Relaxed surfaces of Be2P (Fm-3m)

Miller indices refer to the conventional cell with roughly a = 5.1 Å. A slab's termination, or an adsorbate's site, needn't be the most stable one. Unless it was free, the lattice is the bulk crystal's, which may come from another functional.

A (210) slab (40 Be and 20 P atoms), relaxed in r2SCAN with the first 22 atoms held:
60
Lattice="5.173 0 0 0 11.5672 0 0 0 25.2072" pbc="T T F"
Be 1.293 5.205 10.869
Be 3.88 5.205 10.869
Be 1.293 10.989 10.869
Be 3.88 10.989 10.869
P 2.586 3.47 11.447
P 0 9.254 11.447
Be 1.293 1.735 12.025
Be 3.88 1.735 12.025
Be 1.293 7.519 12.025
Be 3.88 7.519 12.025
P 2.586 0 12.604
P 0 5.784 12.604
Be 1.293 4.049 13.182
Be 3.88 4.049 13.182
Be 1.293 9.832 13.182
Be 3.88 9.832 13.182
P 0 2.313 13.76
P 2.586 8.097 13.76
Be 1.293 0.578 14.339
Be 3.88 0.578 14.339
Be 1.293 6.362 14.339
Be 3.88 6.362 14.339
P 0 11.468 6.697
Be 1.461 9.853 6.987
Be 3.712 9.853 6.987
Be 1.13 4.049 7.338
Be 4.043 4.049 7.338
Be 1.133 6.136 7.61
Be 4.04 6.136 7.61
P 0 8.05 7.829
P 2.586 2.42 7.978
Be 1.333 0.505 8.2
Be 3.84 0.505 8.2
P 0 4.748 9.23
P 2.586 10.4 9.236
Be 1.286 8.548 9.506
Be 3.887 8.548 9.506
Be 1.266 3.007 9.59
Be 3.907 3.007 9.59
P 0 1.19 10.3
P 2.586 6.95 10.397
P 0 10.401 14.81
P 2.586 4.594 14.907
Be 1.321 2.777 15.617
Be 3.852 2.777 15.617
Be 1.3 8.803 15.701
Be 3.873 8.803 15.701
P 2.586 1.036 15.977
P 0 6.951 15.971
Be 1.253 5.279 17.007
Be 3.92 5.279 17.007
P 0 3.363 17.23
P 2.586 9.301 17.378
Be 1.454 11.215 17.597
Be 3.719 11.215 17.597
Be 1.457 1.735 17.869
Be 3.716 1.735 17.869
Be 1.125 7.498 18.22
Be 4.048 7.498 18.22
P 2.586 5.883 18.51

A (210) slab (20 Be and 10 P atoms), relaxed in r2SCAN with the first 12 atoms held:
30
Lattice="5.173 0 0 -2.5865 5.7836 0 0 0 24.6288" pbc="T T F"
P 0 1.157 10.29
Be -1.293 5.205 10.869
Be 1.293 5.205 10.869
P 2.586 3.47 11.447
Be 1.293 1.735 12.025
Be 3.88 1.735 12.025
P 2.586 0 12.604
Be -1.293 4.049 13.182
Be 1.293 4.049 13.182
P 0 2.313 13.76
Be 1.293 0.578 14.339
Be 3.88 0.578 14.339
P 2.586 5.597 6.69
Be -1.124 4.003 7.02
Be 1.124 4.003 7.02
P 2.586 2.267 7.931
Be 1.34 0.445 8.176
Be 3.833 0.445 8.176
P 0 4.609 9.26
Be 1.329 2.847 9.567
Be 3.844 2.847 9.567
P 2.586 4.663 14.795
P 2.586 1.333 15.916
Be 1.593 3.175 16.319
Be 3.58 3.175 16.319
Be 1.169 0.881 17.475
Be 4.004 0.881 17.475
P 0 2.859 17.687
Be -1.437 4.575 17.912
Be 1.437 4.575 17.912

A (100) slab (24 Be and 12 P atoms), relaxed in r2SCAN:
36
Lattice="5.173 0 0 0 5.173 0 0 0 29.159" pbc="T T F"
P 0 0 6.831
Be 1.315 1.315 7.941
Be 3.858 1.315 7.941
Be 1.315 3.858 7.941
Be 3.858 3.858 7.941
P 2.586 0 9.389
P 0 2.586 9.389
Be 1.315 1.315 10.649
Be 3.858 1.315 10.649
Be 1.315 3.858 10.649
Be 3.858 3.858 10.649
P 0 0 11.962
P 2.586 2.586 11.982
Be 1.3 1.3 13.251
Be 3.873 1.3 13.251
Be 1.3 3.873 13.251
Be 3.873 3.873 13.251
P 2.586 0 14.579
P 0 2.586 14.579
Be 1.286 1.286 15.908
Be 3.887 1.286 15.908
Be 1.286 3.887 15.908
Be 3.887 3.887 15.908
P 0 0 17.177
P 2.586 2.586 17.197
Be 1.271 1.271 18.51
Be 3.902 1.271 18.51
Be 1.271 3.902 18.51
Be 3.902 3.902 18.51
P 2.586 0 19.77
P 0 2.586 19.77
Be 1.272 1.272 21.218
Be 3.901 1.272 21.218
Be 1.272 3.901 21.218
Be 3.901 3.901 21.218
P 2.586 2.586 22.328

A (111) slab (10 Be and 5 P atoms), relaxed in r2SCAN with the first 6 atoms held:
15
Lattice="3.6579 0 0 -1.8289 3.1678 0 0 0 27.8265" pbc="T T F"
Be 0 2.112 12.047
P 1.829 1.056 12.793
Be 0 0 13.54
Be 1.829 1.056 15.033
P 0 0 15.78
Be 0 2.112 16.527
Be 0 2.112 6.721
P 0 0 6.8
Be 0 0 8.839
P 0 2.112 9.91
Be 1.829 1.056 10.515
P 0 2.112 18.61
Be 0 0 19.765
Be 0 2.112 20.599
Be 1.829 1.056 20.913
